Relaxed structures: SrCuCrAs2

Films of SrCuCrAs2 with (100) faces were cut to different thicknesses. Each has the bulk's composition, and bare surfaces. The in-plane lattice was held at the bulk's, and all atoms relaxed.

The (100) surface of SrCuCrAs2 (I-4m2), 4.0 Å film, spin-polarized, relaxed in r2SCAN:
10
Lattice="4.0611 0 0 0 12.4482 0 0 0 15.004" pbc="T T F"
As 2.031 1.882 5.015
Cr 0 3.124 5.417
Sr 0 0.104 6.66
Cu 2.031 3.216 7.042
As 2.031 10.348 7.328
As 0 4.123 7.676
Cu 0 9.44 7.962
Sr 2.031 6.328 8.344
Cr 2.031 9.348 9.587
As 0 8.106 9.989

The (100) surface of SrCuCrAs2 (I-4m2), 4.0 Å film, spin-polarized, relaxed in PBEsol:
10
Lattice="4.0086 0 0 0 12.0983 0 0 0 15.004" pbc="T T F"
As 2.004 1.853 4.997
Cr 0 3.066 5.468
Sr 0 0.141 6.728
Cu 2.004 3.069 7.065
As 2.004 10.018 7.267
As 0 3.969 7.737
Cu 0 9.118 7.939
Sr 2.004 6.19 8.276
Cr 2.004 9.115 9.536
As 0 7.903 10.007

The (100) surface of SrCuCrAs2 (I-4m2), 6.0 Å film, spin-polarized, relaxed in r2SCAN:
15
Lattice="4.0611 0 0 0 12.4482 0 0 0 17.0081" pbc="T T F"
As 2.031 1.851 6.409
As 2.031 10.544 6.457
Cr 0 3.078 6.586
Sr 2.031 6.186 6.637
Cu 0 9.497 6.796
Sr 0 0.009 8.504
Cu 2.031 3.141 8.504
As 0 4.615 8.504
As 0 7.813 8.504
Cr 2.031 9.248 8.504
Cu 0 9.497 10.212
Cr 0 3.078 10.422
Sr 2.031 6.186 10.371
As 2.031 1.851 10.599
As 2.031 10.544 10.551

The (100) surface of SrCuCrAs2 (I-4m2), 6.0 Å film, spin-polarized, relaxed in PBEsol:
15
Lattice="4.0086 0 0 0 12.0983 0 0 0 17.0081" pbc="T T F"
As 2.004 1.834 6.393
Sr 2.004 5.943 6.531
Cr 0 3.019 6.642
As 2.004 10.301 6.572
Cu 0 9.198 6.844
Sr 0 0.035 8.504
Cu 2.004 3.075 8.504
As 0 4.548 8.504
As 0 7.515 8.504
Cr 2.004 8.924 8.504
Cu 0 9.198 10.164
Cr 0 3.019 10.366
As 2.004 10.301 10.436
Sr 2.004 5.943 10.477
As 2.004 1.834 10.615

The (100) surface of SrCuCrAs2 (I-4m2), 8.0 Å film, spin-polarized, relaxed in r2SCAN:
20
Lattice="4.0611 0 0 0 12.4482 0 0 0 19.0121" pbc="T T F"
As 2.031 1.687 4.681
Cr 0 2.996 4.842
Sr 0 0.192 6.566
Cu 2.031 3.078 6.739
As 0 4.461 6.791
As 2.031 10.705 8.053
Cu 0 9.643 8.478
Sr 2.031 6.01 8.571
As 2.031 1.703 8.83
Cr 0 3.095 8.882
Cr 2.031 9.319 10.13
As 0 7.927 10.182
Sr 0 12.234 10.441
Cu 2.031 3.419 10.534
As 0 4.481 10.959
As 2.031 10.685 12.221
Cu 0 9.302 12.273
Sr 2.031 6.416 12.446
Cr 2.031 9.22 14.17
As 0 7.911 14.331

The (100) surface of SrCuCrAs2 (I-4m2), 8.0 Å film, spin-polarized, relaxed in PBEsol:
20
Lattice="4.0086 0 0 0 12.0983 0 0 0 19.0121" pbc="T T F"
As 2.004 1.614 4.68
Cr 0 2.899 4.867
Sr 0 0.155 6.58
Cu 2.004 2.991 6.734
As 0 4.378 6.758
As 2.004 10.43 8.168
Sr 2.004 5.904 8.527
Cu 0 9.358 8.584
As 2.004 1.612 8.764
Cr 0 3.004 8.797
As 0 7.661 10.248
Cr 2.004 9.053 10.215
Cu 2.004 3.309 10.428
Sr 0 11.953 10.486
As 0 4.381 10.844
Cu 0 9.041 12.278
As 2.004 10.427 12.254
Sr 2.004 6.204 12.433
Cr 2.004 8.948 14.145
As 0 7.663 14.332
